Relaxed point defects in CaLiAs (P63mc)

Each is one defect in a periodic cell, named by the atoms that it adds and removes. Nearby atoms may have rearranged, and its site needn't be the most stable one. Unless it was free, the lattice is the bulk crystal's, which may come from another functional.

One interstitial H atom (As24Ca24HLi24, charge +1), loosely relaxed in r2SCAN+rVV10:
73
Lattice="8.7634 0 -7.2685 -4.3817 7.5893 -7.2685 4.3817 7.5893 7.2685" pbc="T T T"
Ca 4.648 7.43 -10.801
Li 2.235 8.834 -9.677
As 2.264 6.285 -9.17
As 4.454 10.085 -9.174
As 6.63 6.292 -8.874
Li 4.427 5.014 -8.365
Li 6.639 8.857 -8.371
Ca 6.865 3.63 -7.267
Ca 0.206 7.35 -7.303
Ca 2.503 11.329 -7.302
Ca 8.457 0.182 -7.162
Ca 1.894 3.974 -7.156
Ca 4.187 7.712 -7.208
Ca 6.27 11.577 -7.161
H 2.06 8.926 -6.791
Li 4.328 2.565 -6.081
Li -2.278 6.358 -6.062
Li -0.091 10.174 -6.101
Li 8.712 10.152 -6.08
Li 6.535 6.335 -6.042
As 4.302 5.109 -5.551
As -2.265 8.899 -5.554
As 6.501 8.898 -5.564
As 8.672 12.693 -5.564
As 6.492 1.315 -5.239
As -0.091 5.12 -5.241
As 8.688 5.106 -5.233
As 2.134 8.891 -5.208
As 4.293 12.705 -5.236
Li 8.711 2.561 -4.725
Li 2.136 6.308 -4.715
Li 4.373 10.178 -4.726
Li 6.511 13.946 -4.724
Ca 4.088 0.195 -3.642
Ca 6.277 3.955 -3.639
Ca -0.345 7.737 -3.608
Ca 8.479 7.777 -3.632
Ca 1.894 11.618 -3.616
Ca 10.644 11.556 -3.636
Ca 2.496 3.61 -3.521
Ca 4.7 7.413 -3.516
Ca -1.898 11.227 -3.535
Ca 6.89 11.218 -3.529
Li 8.818 5.045 -2.456
Li 4.44 12.632 -2.459
Li 0.042 5.031 -2.442
Li 11.005 8.839 -2.447
Li 2.235 8.838 -2.152
As 2.259 6.311 -1.955
As 4.439 10.076 -1.962
As 0.079 2.5 -1.926
As 11.033 6.29 -1.928
As 4.461 2.494 -1.577
As 6.652 6.298 -1.612
As 0.087 10.084 -1.644
As 8.838 10.082 -1.604
As 2.258 13.884 -1.616
Li 2.226 1.254 -1.081
Li 4.42 5.051 -1.098
Li 6.623 8.839 -1.094
Li 0.043 12.634 -1.092
Ca 0.268 7.403 0.016
Ca 9.06 7.428 -0.006
Ca 2.486 11.245 0.01
Ca 1.876 3.984 0.104
Ca 4.115 7.759 0.133
Li 6.526 6.385 1.208
As 4.309 5.109 1.699
As 6.49 8.915 1.711
As 2.112 8.907 2.01
Li 2.142 6.362 2.546
Li 4.324 10.161 2.551
Ca 4.664 7.443 3.749

One interstitial H atom (As24Ca24HLi24, charge -1), loosely relaxed in r2SCAN+rVV10:
73
Lattice="8.7634 0 -7.2685 -4.3817 7.5893 -7.2685 4.3817 7.5893 7.2685" pbc="T T T"
Ca 4.127 7.443 -10.774
Li 6.561 8.836 -9.633
As 6.511 6.274 -9.147
As 4.325 10.084 -9.146
As 2.122 6.288 -8.876
Li 4.346 5.037 -8.333
Li 2.147 8.813 -8.323
Ca -0.479 7.54 -7.291
Ca 6.903 3.966 -7.157
Ca 8.501 7.406 -7.243
Ca -3.996 7.807 -7.154
Ca 6.295 11.227 -7.245
Ca 2.502 11.558 -7.157
Ca 4.688 7.761 -7.134
Li 4.449 2.565 -6.072
Li 2.184 6.386 -6.123
Li 8.836 10.151 -6.071
Li 6.667 13.97 -6.09
Li 0.09 10.155 -6
As 6.681 1.326 -5.552
As 4.46 5.111 -5.554
As 2.292 8.906 -5.531
As 8.868 12.706 -5.544
As 0.076 5.112 -5.243
As 8.855 5.089 -5.22
As 6.671 8.903 -5.226
As 4.493 12.702 -5.238
As -2.082 8.904 -5.004
Li 8.838 2.565 -4.672
Li -2.121 6.348 -4.673
Li 6.633 6.36 -4.721
Li 4.454 10.152 -4.702
Ca 4.69 0.197 -3.628
Ca 2.498 3.942 -3.637
Ca 0.309 7.756 -3.612
Ca 9.087 7.755 -3.631
Ca -1.864 11.549 -3.614
Ca 6.894 11.576 -3.63
Ca 6.323 3.649 -3.539
Ca 4.087 7.405 -3.522
Ca 1.902 11.191 -3.512
Ca 10.654 11.215 -3.528
Li 6.541 8.831 -2.45
Li -0.038 5.027 -2.435
Li 8.741 5.034 -2.427
Li 4.346 12.625 -2.437
Li 2.135 1.222 -2.25
As -0.143 2.507 -1.99
As 2.108 13.783 -1.985
As 6.517 6.293 -1.92
As 4.325 10.065 -1.918
As 4.417 2.541 -1.647
As 2.127 6.258 -1.599
As 10.892 6.282 -1.598
As -0.044 10.079 -1.551
As 8.694 10.076 -1.597
Li 4.332 5.026 -1.067
Li 2.164 8.813 -1.067
Li 10.931 8.823 -1.077
Li -0.032 12.637 -1.069
H 2.108 1.205 -0.526
Ca 1.928 3.387 -0.021
Ca 8.483 7.418 0.007
Ca 6.284 11.22 0.011
Ca 4.695 7.753 0.119
Ca 2.502 11.565 0.105
Li 2.254 6.267 1.148
As 4.486 5.095 1.717
As 2.276 8.873 1.701
As 6.662 8.894 2.025
Li 4.426 10.148 2.541
Li 6.645 6.338 2.559
Ca 4.11 7.419 3.738
